Relaxed structures: amorphous Ge40Ga15As5S40

A learned potential made each cell by melting and quenching, and set its density. DFT then relaxed only the atoms.

A cell of the glass (4 As, 12 Ga, 32 Ge and 32 S atoms), relaxed in r2SCAN-D3:
80
Lattice="12.3652 0 0 0 12.3652 0 0 0 12.3652" pbc="T T T"
Ge 8.621 8.694 0.263
Ge 7.443 0.726 0.472
As 4.686 8.035 0.631
S 0.871 8.663 0.752
Ge 10.35 4.667 1.013
Ge 10.7 0.25 1.239
S 0.946 1.9 1.21
Ga 0.369 4.063 1.156
Ge 6.447 9.687 1.175
Ge 9.555 6.926 1.817
Ge 2.906 9.153 1.879
Ge 2.389 11.551 2.021
S 9.407 10.934 2.234
S 7.537 6.358 2.596
S 9.856 3.233 2.794
Ge 7.418 2.401 2.922
S 0.679 4.927 3.245
Ge 0.275 10.783 3.322
S 4.707 1.632 3.512
Ge 6.37 10.588 3.505
S 2.836 7.638 3.602
Ge 8.152 12.329 3.626
Ge 4.153 11.754 3.716
Ge 10.839 7.728 3.97
S 11.805 0.387 4.276
Ga 11.272 4.211 4.358
Ga 7.886 5.598 4.67
Ge 0.978 7.885 4.765
Ge 1.415 1.92 5.037
S 3.615 4.522 5.043
S 7.3 3.407 5.184
Ge 7.315 9.223 5.322
Ge 4.993 2.852 5.413
S 10.091 5.916 5.376
Ge 9.928 11.93 5.41
Ge 9.811 9.44 5.468
S 0.935 10.123 5.537
S 6.503 7.115 5.698
Ge 3.045 11.066 5.871
S 12.117 3.1 6.259
S 6.263 0.088 6.508
S 1.45 6.855 6.826
As 4.027 9.174 6.994
Ga 3.558 5.648 7.053
As 2.321 0.668 7.178
Ge 6.167 10.338 7.183
Ge 4.787 1.566 7.542
S 10.326 8.55 7.454
Ga 5.682 6.549 7.891
Ge 10.195 12.27 7.851
Ge 0.306 4.538 8.194
S 9.124 1.903 8.307
S 7.199 4.795 8.257
Ge 1.8 8.912 8.331
S 2.622 4.033 8.492
Ga 0.195 0.329 8.656
Ga 6.706 2.604 8.949
Ga 9.552 10.127 8.878
S 7.19 10.196 9.198
Ge 9.002 5.765 9.581
Ge 6.067 8.188 9.78
S 12.288 2.361 9.928
S 2.78 7.522 9.953
Ga 10.017 2.097 10.409
S 11.295 7.235 10.65
S 1.06 11.524 10.662
S 3.491 1.657 10.81
Ga 3.351 3.883 10.811
Ge 4.135 9.389 10.923
Ge 10.424 9.327 11.039
S 7.595 7.116 11.115
S 9.426 0.124 11.425
Ge 6.655 2.773 11.412
Ga 1.05 7.171 11.387
Ga 1.436 1.29 11.506
As 8.913 3.966 11.465
S 5.317 4.579 11.662
S 1.831 5.141 12.132
S 5.959 11.477 12.242
Ge 12.073 10.622 12.352

A cell of the glass (4 As, 12 Ga, 32 Ge and 32 S atoms), relaxed in r2SCAN-D3:
80
Lattice="12.3652 0 0 0 12.3652 0 0 0 12.3652" pbc="T T T"
Ga 5.724 0.238 0.046
S 12.347 6.905 0.051
Ge 8.596 7.351 0.325
S 0.496 0.693 0.5
Ga 1.731 2.618 0.518
Ga 7.053 9.183 0.763
Ge 4.649 8.816 1.04
Ge 1.305 10.867 0.989
Ge 10.725 8.29 1.147
As 3.919 11.16 1.21
S 3.84 2.449 1.458
Ga 4.513 4.606 1.92
S 0.317 3.671 1.966
S 8.382 5.96 2.109
S 6.513 1.027 2.328
S 9.988 12.003 2.314
Ga 11.634 1.554 2.383
S 2.874 6.124 2.417
S 9.798 2.908 3.042
S 8.098 9.481 3.058
Ge 4.048 7.906 3.306
Ga 8.548 1.076 3.358
As 12.236 9.039 3.358
Ge 4.552 1.444 3.576
Ge 4.11 11.333 3.678
S 5.914 4.581 3.76
Ge 8.085 7.296 3.895
Ge 11.101 11.169 4.118
Ge 2.378 9.554 4.175
S 0.193 0.606 4.336
Ge 6.555 10.714 4.368
As 0.229 5.335 4.618
Ge 5.82 6.781 4.732
Ge 10.359 4.115 5.123
Ge 11.564 7.462 5.232
S 7.937 0.095 5.341
Ge 5.465 2.936 5.408
Ga 11.673 2.265 6.107
Ge 9.28 6.825 6.056
Ge 9.702 11.227 6.219
S 6.35 9.513 6.252
Ge 2.478 9.102 6.582
Ge 1.466 4.832 6.69
S 3.753 0.23 6.801
Ge 8.567 9.102 6.823
Ge 4.037 4.392 6.897
S 0.334 8.36 7.145
Ge 5.707 6.195 7.199
S 1.153 2.752 7.313
Ge 10.902 0.541 7.699
Ge 2.306 11.223 7.78
S 8.214 3.461 8.007
Ge 4.183 7.96 8.067
S 6.82 0.184 8.497
Ge 0.737 6.409 8.52
Ga 4.692 1.057 8.673
S 0.497 12.144 8.654
S 4.156 3.277 8.98
Ge 7.373 5.257 9.048
S 8.63 9.199 9.104
S 2.723 6.917 9.459
Ga 8.13 1.801 9.554
Ga 6.953 10.594 9.725
S 10.096 0.736 9.786
Ge 3.235 10.692 9.999
As 5.06 9.115 10.069
Ge 11.481 9.916 10.12
Ge 11.448 7.331 10.278
Ga 5.778 4.098 10.516
Ge 9.275 6.073 10.63
S 3.862 0.38 10.71
S 1.454 3.936 11.118
S 1.551 9.876 11.214
S 6.87 2.277 11.462
S 9.909 4.108 11.543
S 7.508 11.176 11.948
Ga 11.973 4.572 12.281
S 5.25 5.496 12.307
Ge 3.147 6.91 12.328
S 10.865 10.198 12.345

A cell of the glass (4 As, 12 Ga, 32 Ge and 32 S atoms), relaxed in r2SCAN-D3:
80
Lattice="12.3652 0 0 0 12.3652 0 0 0 12.3652" pbc="T T T"
S 7.4 0.967 0.17
S 0.407 2.733 0.263
S 4.172 1.692 0.374
Ge 4.993 5.801 0.728
Ge 5.606 12.234 0.994
Ge 8.983 5.63 1.075
Ge 11.764 9.341 1.106
Ga 2.393 2.739 1.324
As 4.84 8.249 1.266
S 6.816 4.576 1.426
S 0.789 7.624 1.498
Ge 8.425 8.122 1.474
Ge 10.415 2.99 1.599
S 2.996 5.009 1.647
Ge 0.72 11.333 1.683
S 2.721 10.748 2.436
Ge 2.61 8.493 2.463
S 10.1 9.129 2.595
Ge 6.593 8.896 2.923
Ge 8.473 0.447 3.203
Ge 6.317 11.403 3.218
S 2.475 2.176 3.543
S 11.291 3.637 3.537
S 11.87 12.213 3.483
Ga 6.985 4.347 3.736
Ga 3.005 4.406 3.885
S 6.852 2.077 3.996
Ga 0.245 1.921 4.147
S 8.474 5.797 4.418
S 5.01 4.741 4.84
Ga 2.829 7.618 4.76
S 1.488 5.694 4.904
Ge 7.404 7.802 5.036
As 8.724 11.683 5.53
Ge 5.349 11.909 5.534
Ge 5.088 7.03 5.557
Ge 11.152 11.34 5.685
S 11.406 9.004 5.762
S 3.131 0.096 5.92
Ge 6.298 1.841 6.348
Ge 1.425 8.976 6.27
S 0.138 2.099 6.412
S 5.43 9.929 6.567
Ge 10.291 3.217 6.705
S 8.651 1.2 6.825
Ge 1.953 11.147 7.274
Ge 1.367 5.108 7.352
S 10.702 6.095 7.545
Ge 12.207 0.088 7.643
Ga 5.274 6.014 7.734
Ga 10.261 8.296 7.724
S 3.575 4.321 7.78
S 7.134 4.644 7.921
S 1.76 7.483 7.995
S 7.984 8.26 7.978
Ge 7.089 10.529 8.109
S 10.805 2.988 9.108
Ge 9.597 0.778 9.328
S 11.3 9.562 9.306
S 5.336 0.599 9.473
Ge 10.48 5.269 9.613
Ge 5.074 10.094 9.642
Ga 2.658 10.614 9.579
As 5.138 7.435 9.774
Ga 0.551 7.941 9.918
Ge 2.63 4.116 9.981
Ge 6.765 4.056 10.081
Ge 7.574 7.561 10.154
S 1.797 0.358 10.284
Ge 7.214 1.566 10.326
Ga 3.632 1.842 10.443
Ge 4.707 5.22 10.767
S 12.074 6.111 10.935
Ge 8.519 5.465 10.993
S 1.857 9.225 11.17
Ga 10.499 10.096 11.463
S 10.595 0.016 11.716
As 8.078 9.372 11.723
Ge 5.641 10.115 12.008
Ga 0.435 0.497 12.116

A cell of the glass (4 As, 12 Ga, 32 Ge and 32 S atoms), relaxed in r2SCAN-D3:
80
Lattice="12.3652 0 0 0 12.3652 0 0 0 12.3652" pbc="T T T"
S 3.386 2.625 0.146
As 4.169 9.412 0.126
Ge 6.303 10.454 0.69
S 10.555 8.223 0.948
S 9.424 11.675 0.918
Ge 6.175 0.509 0.991
Ge 3.772 0.688 1.234
Ga 11.761 12.26 1.212
S 11.777 2.156 1.312
S 2.414 6.041 1.346
Ga 8.499 7.484 1.272
Ge 4.381 7.209 1.594
Ge 7.426 3.779 1.664
Ga 3.292 4.053 1.827
S 1.258 8.976 2.403
S 7.244 9.252 2.465
S 8.526 5.67 2.597
S 5.394 4.462 2.857
Ge 8.663 11.002 3.034
Ge 0.35 10.86 3.12
Ge 7.039 0.671 3.282
Ga 0.009 2.688 3.345
S 8.478 2.488 3.45
Ge 3.155 8.365 3.502
Ge 3.049 0.878 3.623
S 2.282 3.073 3.657
S 11.655 4.793 3.991
S 4.016 10.142 4.61
Ge 10.541 10.204 4.566
Ga 9.448 5.511 4.699
S 11.831 1.107 4.896
Ge 5.149 1.227 4.897
Ge 5.471 3.745 5.057
S 10.201 7.731 5.11
Ge 1.471 11.903 5.113
Ge 2.422 6.82 5.375
Ge 7.933 3.608 5.515
S 6.253 7.154 5.492
Ge 0.388 5.42 5.895
Ga 5.454 9.14 6.114
S 7.11 10.807 6.148
Ge 4.638 5.819 6.312
S 1.212 8.53 6.551
S 1.556 3.586 6.722
Ge 9.418 11.361 6.657
Ga 12.225 2.002 6.967
Ge 6.038 0.323 7.078
Ge 11.461 7.46 7.111
Ge 8.426 1.698 7.212
S 10.51 3.321 7.532
As 3.852 11.82 7.933
S 0.483 0.188 8.064
Ge 10.326 9.552 8.155
As 4.343 9.471 8.332
S 7.545 4.818 8.707
Ge 5.261 5.291 8.693
Ga 2.105 8.461 8.659
S 4.297 3.202 8.793
S 8.412 8.467 8.807
Ga 2.229 4.129 8.874
Ge 7.793 2.525 9.546
S 2.394 6.306 9.565
Ga 10.93 3.814 9.75
S 7.476 11.753 9.855
Ga 1.3 1.062 10.006
S 10.927 6.045 9.977
Ga 8.75 6.479 9.976
Ge 3.717 0.342 10.252
Ge 11.508 10.3 10.259
S 0.754 3.268 10.395
Ge 5.303 8.587 10.419
S 0.946 9.032 10.513
Ge 4.517 6.211 10.838
Ge 6.163 0.985 10.866
S 9.417 2.73 11.028
Ge 7.457 9.765 10.979
S 11.915 12.354 11.176
S 7.443 6.598 11.844
Ge 9.792 9.778 11.949
As 2.751 11.35 12.126

A cell of the glass (4 As, 12 Ga, 32 Ge and 32 S atoms), relaxed in r2SCAN-D3:
80
Lattice="12.3652 0 0 0 12.3652 0 0 0 12.3652" pbc="T T T"
S 10.376 8.394 0.029
Ge 4.931 0.776 0.225
S 8.608 2.284 0.238
Ge 11.667 5.116 0.174
As 1.525 10.743 0.287
S 2.866 1.762 0.544
Ga 3.228 4.135 0.525
Ga 6.776 6.169 0.478
Ge 4.723 9.447 0.737
Ge 6.953 10.536 0.978
S 5.807 4.269 1.169
Ge 8.876 9.185 1.625
Ga 1.467 0.275 1.801
Ge 1.336 5.026 1.806
S 11.707 1.288 2.066
Ge 2.578 9.402 2.068
S 7.762 7.254 2.227
As 6.131 0.024 2.347
Ge 8.068 1.5 2.359
Ge 2.09 7.132 2.897
Ga 10.008 0.054 3.14
Ge 7.012 3.708 3.139
As 10.329 9.911 3.371
S 10.795 4.978 3.495
S 4.248 6.934 3.596
Ge 1.317 3.226 3.686
S 2.47 0.352 3.808
Ga 8.63 5.637 3.809
S 5.127 3.121 4.158
Ge 2.871 10.572 4.366
Ge 6.225 10.138 4.678
Ge 0.872 7.692 5.057
Ge 8.607 9.261 5.086
S 10.225 1.039 5.215
S 0.48 10.026 5.206
S 1.56 4.751 5.35
Ge 11.754 5.674 5.442
S 8.72 7.039 5.604
Ge 12.329 2.014 5.793
Ga 4.206 7.181 5.811
S 6.816 12.243 5.79
S 7.995 3.457 6.239
Ga 5.724 3.34 6.294
S 5.522 8.964 6.667
Ga 8.999 12.156 6.66
S 2.24 7.634 6.828
S 9.582 10.03 6.966
S 4.92 5.401 7.114
Ge 11.312 3.894 7.188
Ge 3.692 10.422 7.238
Ge 0.979 10.63 7.379
S 4.524 2.06 7.679
Ge 5.424 12.36 7.688
Ge 0.048 0.52 7.838
Ge 9.032 3.359 8.229
Ge 6.831 6.179 8.161
S 0.706 4.628 8.548
S 9.287 0.952 8.651
S 10.9 7.36 9.024
S 1.719 0.877 9.321
Ga 0.055 9.247 9.285
Ge 7.131 0.516 9.478
Ge 3.568 9.265 9.493
Ge 7.197 4.274 9.736
Ge 5.487 7.656 9.743
S 7.448 9.008 9.812
Ga 1.557 2.965 10.062
Ge 0.159 6.102 10.269
S 1.699 7.894 10.301
Ga 9.193 7.659 10.538
S 3.326 4.242 10.632
Ge 6.837 10.95 10.94
Ge 6.613 2.261 11.222
As 4.303 10.984 11.193
S 11.875 3.043 11.3
S 8.422 5.603 11.3
Ge 11.758 10.227 11.538
S 10.076 11.67 11.774
S 5 7.338 12.024
Ga 10.763 1.358 12.358

A cell of the glass (4 As, 12 Ga, 32 Ge and 32 S atoms), relaxed in r2SCAN-D3:
80
Lattice="12.3652 0 0 0 12.3652 0 0 0 12.3652" pbc="T T T"
S 9.166 5.06 0.193
Ge 6.603 10.642 0.474
Ge 2.992 9.176 0.634
Ge 12.287 11.626 1.039
Ge 8.04 1.65 1.115
S 5.36 5.779 1.341
Ge 11.218 7.848 1.534
As 8.62 11.592 1.582
S 5.641 1.846 1.666
Ge 1.786 5.752 1.674
Ge 9.731 3.455 1.897
Ge 5.109 9.301 1.908
Ge 0.728 9.407 1.853
Ge 3.493 0.124 2.004
S 11.821 5.744 2.39
S 2.616 3.574 2.475
Ga 4.903 3.863 2.536
Ge 11.937 1.263 2.656
S 9.715 8.586 3
Ge 5.9 7.298 3.266
S 4.217 10.848 3.305
Ge 2.038 1.484 3.485
S 8.624 4.914 3.474
S 3.672 7.217 3.877
S 0.943 9.045 4.056
S 10.951 12.255 4.369
Ga 10.722 5.237 4.474
Ga 11.219 8.565 4.711
Ge 8.605 0.369 4.822
S 5.312 3.956 4.764
S 11.459 3.225 5.063
Ge 7.498 4.392 5.537
Ga 3.949 5.747 5.535
S 5.186 0.467 5.675
Ge 2.999 1.112 5.825
S 7.444 9.017 5.863
S 10.747 6.811 6.034
As 1.821 4.771 6.135
Ge 4.906 9.199 6.157
S 1.892 11.564 6.175
Ga 12.113 12.231 6.345
Ge 8.388 2.242 6.485
Ge 8.606 10.837 6.618
S 10.909 10.069 6.71
Ge 7.46 6.727 7.031
Ga 10.686 2.898 7.189
S 5.073 6.933 7.161
Ge 2.952 3.014 7.423
Ge 6.234 1.432 7.489
S 1.321 8.035 7.72
Ge 5.287 3.651 7.883
S 11.569 1.046 8.121
Ge 1.482 5.734 8.296
S 4.686 9.931 8.448
Ga 11.822 9.118 8.644
S 11.718 4.776 8.689
S 8.218 10.892 8.906
Ga 6.007 11.856 8.947
Ge 7.804 8.531 9.265
Ga 2.667 9.16 9.285
S 2.209 2.505 9.54
S 10.224 7.987 9.834
S 0.821 10.294 10.047
Ge 4.809 4.211 10.223
S 6.717 5.452 10.204
Ga 0.264 3.433 10.332
Ge 9.284 3.742 10.506
Ga 2.787 5.647 10.49
S 3.454 7.889 11.032
Ge 0.929 0.105 11.235
S 7.756 1.883 11.17
Ge 5.263 12.008 11.234
S 10.999 2.405 11.461
Ge 5.47 2.107 11.554
S 1.007 5.186 11.799
As 7.518 8.555 11.812
Ge 9.922 8.84 12.002
As 10.161 11.293 12.076
Ge 3.051 11.517 12.116
Ga 7.132 6.057 12.292
